Relaxed structures from a DFT study of Sc on Si's site at the triple Shockley stacking fault (5,3) on (0001) in SiC (P63mc); 4H polytype

They can include metastable forms, forms that only their symmetry keeps from distorting, and reference structures, such as a clean host or a free molecule. Many lattices were held, and may come from another functional. Learned potentials proposed many of the starting structures, and made any amorphous part.

A periodic cell with the fault and a point defect at one site (144 C, 1 Sc and 143 Si atoms, charge -1), relaxed in r2SCAN:
288
Lattice="9.2277 -5.3276 0 0 10.6552 0 -1.538 -0.8879 30.1988" pbc="T T T"
Si 4.614 -2.664 0.009
Si 7.69 -2.664 0.009
Si 0 -0.001 0.009
Si 3.076 -0.001 0.009
Si 6.152 -0.001 0.009
Si 1.538 2.663 0.009
Si 4.614 2.663 0.009
Si 7.69 2.663 0.009
Si 0 5.327 0.009
Si 3.076 5.327 0.009
Si 6.152 5.327 0.009
Si 1.538 7.991 0.009
C 4.614 -2.664 1.899
C 7.69 -2.664 1.899
C 0 -0.001 1.899
C 3.076 -0.001 1.899
C 6.152 -0.001 1.899
C 1.538 2.663 1.899
C 4.614 2.663 1.899
C 7.69 2.663 1.899
C 0 5.327 1.899
C 3.076 5.327 1.899
C 6.152 5.327 1.899
C 1.538 7.991 1.899
Si 6.152 -3.552 2.525
Si 1.538 -0.888 2.525
Si 4.614 -0.888 2.525
Si 7.69 -0.889 2.525
Si 0 1.775 2.525
Si 3.076 1.775 2.525
Si 6.152 1.775 2.525
Si 1.538 4.439 2.525
Si 4.614 4.439 2.525
Si 7.69 4.439 2.525
Si 0 7.103 2.525
Si 3.076 7.103 2.525
C 6.152 -3.553 4.406
C 1.537 -0.888 4.406
C 4.614 -0.888 4.406
C 7.69 -0.889 4.406
C 0 1.774 4.406
C 3.076 1.775 4.406
C 6.152 1.774 4.406
C 1.538 4.439 4.406
C 4.613 4.439 4.406
C 7.689 4.439 4.406
C 0 7.103 4.406
C 3.076 7.103 4.407
Si 7.689 -4.441 5.042
Si 3.076 -1.776 5.04
Si 6.152 -1.777 5.042
Si 1.538 0.887 5.041
Si 4.614 0.887 5.042
Si 7.69 0.887 5.042
Si 0.001 3.55 5.04
Si 3.076 3.551 5.042
Si 6.151 3.55 5.04
Si 1.538 6.215 5.042
Si 4.614 6.215 5.042
Si 0 8.878 5.042
C 7.689 -4.441 6.928
C 3.076 -1.774 6.924
C 6.152 -1.777 6.928
C 1.538 0.887 6.928
C 4.613 0.887 6.928
C 7.69 0.887 6.928
C 0.002 3.55 6.924
C 6.15 3.55 6.924
C 3.076 3.551 6.928
C 1.538 6.216 6.928
C 4.614 6.216 6.928
C -0.001 8.878 6.928
Si 6.152 -3.553 7.561
Si 1.538 -0.888 7.558
Si 4.613 -0.888 7.558
Si 7.694 -0.891 7.555
Si 0 1.775 7.558
Si 3.076 1.775 7.56
Si 6.151 1.775 7.558
Si 1.538 4.439 7.558
Si 4.614 4.439 7.558
Si 7.686 4.437 7.555
Si 0 7.103 7.561
Si 3.076 7.107 7.555
C 6.152 -3.552 9.442
C 1.537 -0.887 9.436
C 4.615 -0.887 9.436
C 7.698 -0.893 9.43
C 0.001 1.774 9.436
C 3.076 1.775 9.439
C 6.152 1.774 9.436
C 1.54 4.44 9.436
C 4.613 4.44 9.436
C 7.682 4.434 9.431
C 0 7.103 9.442
C 3.076 7.112 9.431
Si 4.615 -2.66 10.073
Si 7.694 -2.666 10.073
Si -0.01 -0.006 10.06
Si 3.076 0 10.075
Si 6.162 -0.006 10.06
Si 1.539 2.663 10.075
Si 4.614 2.663 10.075
Si 7.687 2.661 10.073
Si 0.004 5.325 10.073
Si 3.076 5.339 10.06
Si 6.149 5.325 10.073
Si 1.538 7.995 10.073
C -0.02 -0.012 11.923
C 6.174 -0.012 11.923
C 3.077 5.352 11.924
C 4.616 -2.657 11.956
C 7.696 -2.669 11.956
C 3.077 0.002 11.954
C 1.54 2.663 11.954
C 4.613 2.663 11.955
C 7.685 2.659 11.956
C 0.008 5.325 11.955
C 6.146 5.326 11.956
C 1.537 7.998 11.956
Si 7.685 -4.447 12.587
Si 3.077 -1.768 12.591
Si 6.161 -1.777 12.587
Si 1.511 0.872 12.577
Si 4.642 0.872 12.577
Si 7.696 0.881 12.587
Si 0.007 3.548 12.591
Si 6.146 3.548 12.591
Si 3.077 3.584 12.577
Si 1.542 6.224 12.587
Si 4.612 6.224 12.587
Si -0.008 8.878 12.587
C 1.366 0.789 14.399
C 4.788 0.789 14.399
C 3.077 3.752 14.399
C 7.659 -4.448 14.476
C 3.077 -1.768 14.476
C 6.177 -1.799 14.476
C 7.723 0.88 14.475
C 0.008 3.548 14.476
C 6.147 3.548 14.476
C 1.53 6.248 14.476
C 4.624 6.248 14.476
C -0.023 8.856 14.476
Si 6.153 -3.551 15.1
Si 1.51 -0.899 15.088
Si 4.644 -0.899 15.088
Si 7.7 -0.893 15.099
Si -0.023 1.757 15.088
Sc 3.077 1.776 15.118
Si 6.177 1.756 15.088
Si 7.682 4.435 15.1
Si 1.544 4.471 15.088
Si 4.61 4.471 15.088
Si 0.001 7.104 15.1
Si 3.077 7.114 15.099
C 6.153 -3.551 16.994
C 1.539 -0.886 16.994
C 4.615 -0.886 16.994
C 7.692 -0.888 16.994
C 0.002 1.776 16.994
C 6.152 1.776 16.994
C 1.54 4.44 16.994
C 4.614 4.44 16.994
C 7.69 4.44 16.995
C 0.001 7.104 16.995
C 3.077 7.105 16.994
C 3.077 1.777 17.231
Si 4.616 -2.661 17.62
Si 7.692 -2.665 17.62
Si 0.004 0.002 17.621
Si 6.151 0.002 17.621
Si 7.69 2.663 17.62
Si 0.003 5.328 17.62
Si 3.077 5.326 17.621
Si 6.151 5.328 17.62
Si 1.538 7.994 17.62
Si 3.077 -0.001 17.66
Si 1.537 2.666 17.66
Si 4.617 2.666 17.66
C 4.615 -2.666 19.522
C 7.687 -2.662 19.522
C 0.003 0.002 19.525
C 6.15 0.002 19.524
C 7.694 2.665 19.522
C -0.002 5.33 19.521
C 3.077 5.325 19.525
C 6.155 5.33 19.522
C 1.538 7.989 19.522
C 3.076 -0.025 19.557
C 1.517 2.677 19.557
C 4.637 2.677 19.557
Si 6.152 -3.551 20.14
Si 7.689 -0.887 20.14
Si 3.076 1.776 20.13
Si 7.692 4.441 20.14
Si 0 7.104 20.14
Si 3.076 7.102 20.14
Si 1.537 -0.894 20.152
Si 4.616 -0.894 20.152
Si -0.006 1.778 20.152
Si 6.159 1.778 20.152
Si 1.533 4.445 20.152
Si 4.62 4.445 20.152
C 6.152 -3.552 22.035
C 1.533 -0.891 22.043
C 4.618 -0.891 22.043
C 7.691 -0.889 22.035
C -0.005 1.773 22.043
C 3.076 1.776 22.034
C 6.156 1.773 22.043
C 1.538 4.445 22.043
C 4.614 4.445 22.043
C 7.688 4.439 22.035
C 0 7.103 22.035
C 3.076 7.105 22.035
Si 7.688 -4.441 22.659
Si 3.076 -1.775 22.658
Si 6.154 -1.777 22.659
Si 1.538 0.888 22.656
Si 4.613 0.888 22.656
Si 7.692 0.886 22.659
Si 0 3.552 22.658
Si 3.076 3.551 22.656
Si 6.151 3.552 22.658
Si 1.538 6.218 22.659
Si 4.613 6.218 22.659
Si -0.003 8.878 22.659
C 7.688 -4.441 24.55
C 3.076 -1.776 24.549
C 6.153 -1.777 24.55
C 1.538 0.888 24.548
C 4.614 0.888 24.548
C 7.691 0.887 24.55
C 0 3.552 24.549
C 3.076 3.552 24.548
C 6.151 3.552 24.549
C 1.538 6.217 24.55
C 4.613 6.217 24.55
C -0.002 8.879 24.55
Si 4.614 -2.663 25.176
Si 7.69 -2.664 25.176
Si 0 0 25.175
Si 3.076 0 25.175
Si 6.152 0 25.175
Si 1.538 2.663 25.175
Si 4.613 2.664 25.175
Si 7.689 2.663 25.176
Si 0.001 5.327 25.176
Si 3.076 5.328 25.175
Si 6.151 5.327 25.176
Si 1.538 7.992 25.176
C 4.614 -2.664 27.07
C 7.69 -2.664 27.07
C 0 0 27.069
C 3.076 0 27.069
C 6.152 0 27.069
C 1.538 2.663 27.069
C 4.614 2.663 27.069
C 7.689 2.663 27.07
C 0 5.327 27.07
C 3.076 5.327 27.069
C 6.151 5.327 27.07
C 1.538 7.992 27.07
Si 7.69 -4.44 27.691
Si 3.076 -1.776 27.691
Si 6.152 -1.776 27.691
Si 1.538 0.888 27.691
Si 4.614 0.888 27.69
Si 7.69 0.887 27.691
Si 0 3.551 27.691
Si 3.076 3.551 27.691
Si 6.151 3.551 27.691
Si 1.538 6.215 27.691
Si 4.613 6.215 27.691
Si 0 8.879 27.691
C 7.69 -4.44 29.577
C 3.076 -1.776 29.577
C 6.152 -1.776 29.577
C 1.538 0.887 29.577
C 4.614 0.887 29.577
C 7.69 0.887 29.577
C 0 3.551 29.577
C 3.076 3.551 29.577
C 6.152 3.551 29.577
C 1.538 6.215 29.577
C 4.614 6.215 29.577
C 0 8.879 29.577

A periodic cell with the fault and a point defect at one site (144 C, 1 Sc and 143 Si atoms, charge -1), relaxed in r2SCAN:
288
Lattice="9.2277 -5.3276 0 0 10.6552 0 -1.538 -0.8879 30.1988" pbc="T T T"
Si 4.614 -2.665 0.01
Si 7.69 -2.665 0.01
Si 0 -0.001 0.01
Si 3.076 -0.001 0.01
Si 6.152 -0.001 0.01
Si 1.538 2.663 0.01
Si 4.614 2.663 0.01
Si 7.69 2.663 0.01
Si 0 5.327 0.011
Si 3.076 5.327 0.011
Si 6.152 5.327 0.011
Si 1.538 7.99 0.01
C 4.615 -2.665 1.902
C 7.691 -2.665 1.902
C 0.001 -0.001 1.902
C 3.077 -0.001 1.902
C 6.153 -0.001 1.903
C 1.539 2.663 1.902
C 4.615 2.663 1.902
C 7.691 2.663 1.902
C 0.001 5.327 1.903
C 3.077 5.327 1.903
C 6.153 5.327 1.902
C 1.539 7.99 1.902
Si 6.153 -3.553 2.526
Si 1.539 -0.889 2.526
Si 4.615 -0.889 2.526
Si 7.691 -0.889 2.526
Si 0.001 1.775 2.526
Si 3.077 1.775 2.526
Si 6.153 1.775 2.526
Si 1.539 4.439 2.526
Si 4.615 4.439 2.526
Si 7.691 4.439 2.526
Si 0.001 7.103 2.526
Si 3.077 7.103 2.526
C 6.153 -3.553 4.41
C 1.539 -0.889 4.409
C 4.615 -0.889 4.41
C 7.691 -0.889 4.41
C 0.001 1.775 4.409
C 3.077 1.775 4.41
C 6.152 1.775 4.41
C 1.539 4.439 4.41
C 4.615 4.439 4.41
C 7.69 4.439 4.409
C 0.001 7.103 4.41
C 3.077 7.102 4.41
Si 7.691 -4.441 5.042
Si 3.077 -1.777 5.043
Si 6.153 -1.777 5.043
Si 1.538 0.887 5.042
Si 4.615 0.887 5.043
Si 7.69 0.887 5.043
Si 0.001 3.551 5.043
Si 3.077 3.551 5.043
Si 6.152 3.551 5.043
Si 1.539 6.214 5.043
Si 4.614 6.214 5.043
Si 0.001 8.879 5.042
C 7.69 -4.441 6.93
C 3.076 -1.777 6.931
C 6.152 -1.777 6.931
C 1.538 0.886 6.93
C 4.614 0.886 6.931
C 7.69 0.887 6.931
C 0 3.55 6.931
C 3.076 3.55 6.931
C 6.152 3.55 6.932
C 1.538 6.214 6.931
C 4.614 6.214 6.931
C 0 8.879 6.93
Si 6.153 -3.554 7.558
Si 1.538 -0.889 7.56
Si 4.614 -0.889 7.56
Si 7.69 -0.889 7.56
Si 0 1.774 7.559
Si 3.075 1.774 7.558
Si 6.152 1.774 7.56
Si 1.538 4.439 7.56
Si 4.614 4.438 7.56
Si 7.69 4.439 7.559
Si 0 7.103 7.558
Si 3.076 7.102 7.56
C 6.154 -3.554 9.436
C 1.538 -0.889 9.44
C 4.614 -0.889 9.441
C 7.69 -0.888 9.441
C 0 1.775 9.44
C 3.074 1.774 9.437
C 6.151 1.775 9.441
C 1.538 4.44 9.441
C 4.613 4.438 9.441
C 7.69 4.439 9.44
C 0 7.105 9.436
C 3.077 7.102 9.441
Si 4.618 -2.667 10.069
Si 7.69 -2.665 10.072
Si 0 -0.001 10.074
Si 3.076 -0.001 10.072
Si 6.152 -0.001 10.075
Si 1.538 2.663 10.072
Si 4.61 2.661 10.069
Si 7.69 2.663 10.072
Si 0 5.331 10.069
Si 3.076 5.327 10.075
Si 6.153 5.327 10.072
Si 1.538 7.991 10.072
C 4.622 -2.669 11.945
C 4.606 2.659 11.945
C 0 5.337 11.945
C 7.692 -2.664 11.951
C 0 -0.001 11.955
C 3.076 -0.002 11.951
C 6.152 -0.001 11.957
C 1.537 2.663 11.951
C 7.689 2.665 11.951
C 3.076 5.327 11.957
C 6.153 5.326 11.951
C 1.54 7.992 11.951
Si 7.691 -4.441 12.59
Si 3.086 -1.782 12.574
Si 6.156 -1.778 12.588
Si 1.538 0.887 12.59
Si 4.611 0.885 12.588
Si 7.69 0.892 12.588
Si 3.073 3.549 12.588
Si 6.142 3.545 12.574
Si 0.001 3.563 12.574
Si 1.538 6.219 12.588
Si 4.618 6.213 12.588
Si 0.001 8.88 12.59
C 3.098 -1.788 14.438
C 6.131 3.539 14.438
C 0.001 3.576 14.438
C 7.693 -4.441 14.47
C 6.16 -1.778 14.47
C 1.537 0.887 14.47
C 4.609 0.883 14.471
C 7.689 0.895 14.47
C 3.07 3.549 14.471
C 1.54 6.223 14.471
C 4.62 6.21 14.47
C 0.001 8.881 14.47
Si 6.16 -3.556 15.106
Si 1.567 -0.905 15.091
Si 4.621 -0.895 15.101
Si 7.694 -0.879 15.101
Si 0.001 1.809 15.091
Si 3.07 1.772 15.107
Si 6.143 1.774 15.101
Si 1.535 4.448 15.101
Si 4.609 4.432 15.101
Si 7.662 4.423 15.092
Si 0.001 7.111 15.106
Si 3.086 7.102 15.101
C 1.715 -0.99 16.914
C 0.001 1.979 16.914
C 7.515 4.338 16.914
C 6.161 -3.557 16.992
C 4.649 -0.898 16.989
C 7.682 -0.853 16.988
C 3.068 1.771 16.992
C 6.127 1.751 16.988
C 4.581 4.43 16.988
C 1.548 4.474 16.988
C 0.001 7.113 16.992
C 3.103 7.078 16.988
Si 4.625 -2.67 17.616
Si 7.699 -2.63 17.606
Sc 0.001 0 17.625
Si 3.102 -0.024 17.607
Si 6.153 0 17.619
Si 1.531 2.698 17.606
Si 4.604 2.658 17.616
Si 7.657 2.654 17.607
Si 0.001 5.339 17.616
Si 3.077 5.327 17.619
Si 6.127 5.303 17.606
Si 1.573 7.981 17.606
C 4.616 -2.665 19.516
C 7.695 -2.662 19.517
C 3.077 -0.005 19.517
C 6.153 0 19.519
C 1.535 2.666 19.516
C 4.613 2.663 19.516
C 7.686 2.666 19.517
C 0.001 5.329 19.516
C 3.077 5.327 19.519
C 6.152 5.322 19.516
C 1.543 7.993 19.517
C 0.001 0 19.734
Si 6.157 -3.555 20.131
Si 4.614 -0.89 20.138
Si 7.692 -0.889 20.138
Si 3.072 1.773 20.13
Si 6.152 1.777 20.138
Si 1.537 4.439 20.138
Si 4.615 4.438 20.138
Si 0 7.108 20.13
Si 3.077 7.104 20.138
Si 1.538 -0.888 20.176
Si 0.001 1.775 20.176
Si 7.691 4.44 20.176
C 6.154 -3.554 22.03
C 4.616 -0.892 22.034
C 7.691 -0.885 22.034
C 3.073 1.773 22.029
C 6.148 1.774 22.034
C 1.536 4.442 22.034
C 4.611 4.436 22.034
C 0 7.106 22.029
C 3.08 7.102 22.034
C 1.557 -0.9 22.068
C 0 1.797 22.068
C 7.671 4.428 22.068
Si 7.691 -4.441 22.662
Si 3.084 -1.782 22.669
Si 6.155 -1.778 22.652
Si 1.537 0.887 22.663
Si 4.611 0.885 22.652
Si 7.689 0.89 22.652
Si 3.073 3.55 22.652
Si 6.143 3.546 22.669
Si 0 3.561 22.669
Si 1.538 6.218 22.652
Si 4.616 6.212 22.652
Si 0 8.879 22.662
C 6.154 -1.778 24.547
C 4.612 0.886 24.547
C 7.689 0.889 24.547
C 3.074 3.55 24.547
C 1.538 6.217 24.547
C 4.615 6.213 24.547
C 7.688 -4.44 24.555
C 3.083 -1.781 24.559
C 1.539 0.888 24.555
C 6.144 3.547 24.559
C 0 3.559 24.559
C 0 8.877 24.555
Si 4.618 -2.667 25.178
Si 7.691 -2.663 25.177
Si 0 -0.001 25.177
Si 3.077 -0.003 25.177
Si 6.152 -0.001 25.172
Si 1.537 2.665 25.177
Si 4.61 2.66 25.178
Si 7.688 2.663 25.177
Si 0 5.332 25.178
Si 3.076 5.327 25.172
Si 6.151 5.325 25.177
Si 1.54 7.991 25.177
C 4.617 -2.666 27.073
C 7.69 -2.664 27.073
C 0 -0.001 27.073
C 3.077 -0.001 27.073
C 6.152 -0.001 27.07
C 1.538 2.664 27.073
C 4.611 2.661 27.073
C 7.689 2.663 27.073
C 0 5.33 27.073
C 3.076 5.327 27.07
C 6.151 5.326 27.073
C 1.539 7.991 27.073
Si 7.69 -4.44 27.692
Si 3.077 -1.777 27.692
Si 6.153 -1.777 27.692
Si 1.538 0.887 27.692
Si 4.614 0.886 27.692
Si 7.689 0.888 27.692
Si 0 3.552 27.691
Si 3.075 3.551 27.692
Si 6.151 3.55 27.691
Si 1.539 6.215 27.692
Si 4.614 6.214 27.692
Si 0 8.878 27.692
C 7.69 -4.44 29.58
C 3.077 -1.777 29.58
C 6.152 -1.776 29.58
C 1.539 0.887 29.58
C 4.615 0.887 29.58
C 7.69 0.887 29.58
C 0.001 3.551 29.58
C 3.076 3.551 29.58
C 6.152 3.551 29.58
C 1.539 6.215 29.58
C 4.614 6.214 29.58
C 0.001 8.878 29.58

A periodic cell with the fault and a point defect at one site (144 C, 1 Sc and 143 Si atoms, charge -1), relaxed in r2SCAN:
288
Lattice="9.2277 -5.3276 0 0 10.6552 0 -1.538 -0.8879 30.1988" pbc="T T T"
Si 4.615 -2.664 0.007
Si 7.691 -2.664 0.008
Si 0.001 0 0.008
Si 3.077 0 0.008
Si 6.153 0 0.007
Si 1.539 2.664 0.008
Si 4.614 2.664 0.008
Si 7.69 2.664 0.007
Si 0.001 5.328 0.007
Si 3.077 5.328 0.007
Si 6.152 5.328 0.007
Si 1.539 7.992 0.008
C 4.615 -2.663 1.895
C 7.691 -2.664 1.896
C 0.001 0 1.896
C 3.077 0 1.896
C 6.153 0 1.895
C 1.539 2.664 1.896
C 4.615 2.664 1.896
C 7.69 2.664 1.895
C 0.001 5.328 1.895
C 3.076 5.328 1.895
C 6.153 5.327 1.895
C 1.539 7.992 1.896
Si 6.152 -3.552 2.523
Si 1.539 -0.888 2.524
Si 4.615 -0.888 2.524
Si 7.691 -0.887 2.523
Si 0.001 1.776 2.524
Si 3.077 1.776 2.524
Si 6.153 1.775 2.523
Si 1.539 4.44 2.524
Si 4.614 4.44 2.523
Si 7.69 4.44 2.524
Si 0 7.104 2.523
Si 3.077 7.104 2.523
C 6.152 -3.553 4.401
C 1.538 -0.888 4.403
C 4.615 -0.889 4.403
C 7.691 -0.887 4.401
C 0 1.776 4.403
C 3.075 1.776 4.403
C 6.152 1.774 4.401
C 1.538 4.441 4.403
C 4.613 4.44 4.401
C 7.688 4.439 4.403
C -0.001 7.104 4.401
C 3.077 7.104 4.401
Si 7.69 -4.44 5.04
Si 3.076 -1.776 5.04
Si 6.155 -1.778 5.037
Si 1.538 0.888 5.042
Si 4.614 0.888 5.04
Si 7.69 0.888 5.041
Si 6.148 3.549 5.037
Si 0 3.552 5.04
Si 3.076 3.552 5.04
Si 1.538 6.22 5.037
Si 4.614 6.215 5.041
Si 0 8.879 5.04
C 7.689 -4.442 6.923
C 3.077 -1.775 6.923
C 6.16 -1.781 6.918
C 1.537 0.887 6.927
C 4.613 0.885 6.923
C 7.689 0.887 6.928
C 6.143 3.546 6.918
C 0.001 3.552 6.923
C 3.073 3.552 6.924
C 1.537 6.225 6.918
C 4.613 6.215 6.928
C -0.002 8.88 6.923
Si 4.624 -0.895 7.546
Si 7.679 4.433 7.546
Si 1.537 4.451 7.546
Si 6.155 -3.555 7.559
Si 1.537 -0.888 7.561
Si 7.693 -0.89 7.559
Si 0 1.775 7.561
Si 3.075 1.775 7.561
Si 6.148 1.773 7.559
Si 4.61 4.437 7.559
Si -0.001 7.107 7.559
Si 3.076 7.107 7.559
C 6.156 -3.557 9.44
C 1.537 -0.887 9.439
C 4.634 -0.901 9.409
C 7.696 -0.89 9.44
C 0.001 1.774 9.439
C 3.074 1.774 9.44
C 6.146 1.77 9.44
C 4.606 4.437 9.44
C 7.668 4.427 9.409
C 1.537 4.463 9.409
C -0.003 7.11 9.44
C 3.077 7.109 9.44
Si 4.622 -2.666 10.072
Si 7.696 -2.668 10.076
Si -0.029 -0.017 10.062
Si 3.103 -0.017 10.062
Si 6.157 -0.008 10.072
Si 1.537 2.696 10.062
Si 4.607 2.659 10.076
Si 7.68 2.662 10.072
Si 0.002 5.335 10.072
Si 3.072 5.335 10.072
Si 6.145 5.32 10.072
Si 1.537 7.998 10.076
C -0.175 -0.102 11.884
C 3.249 -0.101 11.885
C 1.537 2.864 11.885
C 4.637 -2.689 11.961
C 7.696 -2.669 11.96
C 6.183 -0.009 11.961
C 7.665 2.639 11.961
C 4.606 2.659 11.96
C 6.118 5.318 11.961
C -0.01 5.359 11.961
C 3.084 5.36 11.961
C 1.537 7.998 11.96
Si 7.665 -4.46 12.574
Si 3.104 -1.788 12.574
Si 6.16 -1.782 12.584
Sc 1.537 0.887 12.597
Si 4.637 0.868 12.574
Si 7.689 0.887 12.586
Si 6.142 3.546 12.584
Si 0.004 3.582 12.574
Si 3.07 3.582 12.574
Si 1.537 6.225 12.584
Si 4.613 6.215 12.586
Si -0.03 8.867 12.574
C 7.69 -4.44 14.48
C 3.075 -1.776 14.48
C 6.152 -1.777 14.479
C 4.613 0.888 14.48
C 7.689 0.888 14.482
C 0 3.55 14.48
C 3.075 3.55 14.48
C 6.151 3.551 14.479
C 1.537 6.216 14.479
C 4.613 6.215 14.482
C 0 8.879 14.48
C 1.537 0.887 14.709
Si 6.153 -3.553 15.102
Si 1.537 -0.888 15.141
Si 4.611 -0.887 15.1
Si 7.691 -0.89 15.102
Si 0 1.775 15.141
Si 3.075 1.775 15.141
Si 6.15 1.775 15.102
Si 1.538 4.436 15.1
Si 4.612 4.438 15.102
Si 7.692 4.441 15.1
Si 0 7.105 15.102
Si 3.075 7.105 15.102
C 6.15 -3.549 16.999
C 1.538 -0.912 17.034
C 4.613 -0.887 16.997
C 7.687 -0.887 16.999
C -0.02 1.787 17.034
C 3.097 1.787 17.034
C 6.154 1.778 16.999
C 1.538 4.438 16.997
C 4.618 4.44 16.999
C 7.691 4.44 16.997
C 0.001 7.1 16.999
C 3.075 7.1 16.999
Si 4.611 -2.664 17.622
Si 7.68 -2.659 17.639
Si 0.001 0 17.632
Si 3.076 0 17.632
Si 6.15 0.002 17.622
Si 1.538 2.663 17.632
Si 4.623 2.669 17.64
Si 7.693 2.664 17.622
Si -0.001 5.325 17.622
Si 3.078 5.325 17.622
Si 6.154 5.33 17.622
Si 1.538 7.98 17.639
C 4.612 -2.664 19.523
C 7.683 -2.66 19.534
C 0 -0.001 19.529
C 3.077 -0.001 19.529
C 6.151 0.002 19.523
C 1.538 2.665 19.529
C 4.621 2.668 19.535
C 7.692 2.664 19.523
C -0.001 5.325 19.523
C 3.077 5.326 19.523
C 6.153 5.329 19.523
C 1.538 7.983 19.534
Si 6.149 -3.551 20.145
Si 1.538 -0.891 20.144
Si 4.614 -0.888 20.143
Si 7.687 -0.886 20.145
Si -0.002 1.777 20.144
Si 3.078 1.777 20.144
Si 6.155 1.777 20.146
Si 1.538 4.439 20.143
Si 4.617 4.442 20.146
Si 7.69 4.439 20.143
Si 0 7.1 20.145
Si 3.077 7.1 20.145
C 6.15 -3.553 22.036
C 1.538 -0.889 22.035
C 4.614 -0.889 22.034
C 7.689 -0.887 22.036
C -0.001 1.776 22.035
C 3.076 1.775 22.035
C 6.153 1.775 22.036
C 1.538 4.44 22.034
C 4.614 4.441 22.036
C 7.689 4.439 22.034
C -0.001 7.102 22.036
C 3.077 7.102 22.036
Si 7.689 -4.44 22.656
Si 3.076 -1.777 22.656
Si 6.152 -1.777 22.657
Si 1.538 0.887 22.656
Si 4.614 0.887 22.656
Si 7.69 0.887 22.66
Si 0 3.551 22.656
Si 3.076 3.551 22.656
Si 6.152 3.551 22.657
Si 1.538 6.215 22.657
Si 4.614 6.215 22.66
Si 0 8.879 22.656
C 7.69 -4.44 24.545
C 3.076 -1.776 24.545
C 6.152 -1.776 24.545
C 1.538 0.888 24.545
C 4.614 0.888 24.545
C 7.69 0.888 24.547
C 0 3.552 24.545
C 3.076 3.552 24.545
C 6.152 3.552 24.545
C 1.538 6.215 24.545
C 4.614 6.215 24.547
C 0 8.879 24.545
Si 4.614 -2.664 25.174
Si 7.69 -2.664 25.173
Si 0 0 25.173
Si 3.076 0 25.173
Si 6.152 0 25.174
Si 1.538 2.664 25.173
Si 4.614 2.664 25.174
Si 7.69 2.664 25.174
Si 0 5.327 25.174
Si 3.076 5.327 25.174
Si 6.152 5.327 25.174
Si 1.538 7.992 25.174
C 4.614 -2.663 27.066
C 7.69 -2.664 27.066
C 0 0 27.066
C 3.076 0 27.066
C 6.152 0 27.066
C 1.538 2.664 27.066
C 4.614 2.664 27.066
C 7.69 2.664 27.066
C 0.001 5.328 27.066
C 3.076 5.328 27.066
C 6.152 5.328 27.066
C 1.538 7.992 27.066
Si 7.69 -4.44 27.69
Si 3.076 -1.776 27.69
Si 6.152 -1.776 27.69
Si 1.538 0.888 27.69
Si 4.614 0.888 27.69
Si 7.69 0.888 27.689
Si 0 3.552 27.69
Si 3.076 3.552 27.69
Si 6.152 3.552 27.69
Si 1.538 6.216 27.69
Si 4.614 6.216 27.69
Si 0 8.88 27.69
C 7.691 -4.44 29.574
C 3.076 -1.776 29.573
C 6.153 -1.776 29.573
C 1.539 0.888 29.574
C 4.614 0.888 29.573
C 7.691 0.888 29.573
C 0.001 3.552 29.573
C 3.077 3.552 29.573
C 6.153 3.552 29.573
C 1.539 6.216 29.573
C 4.615 6.216 29.573
C 0.001 8.88 29.574
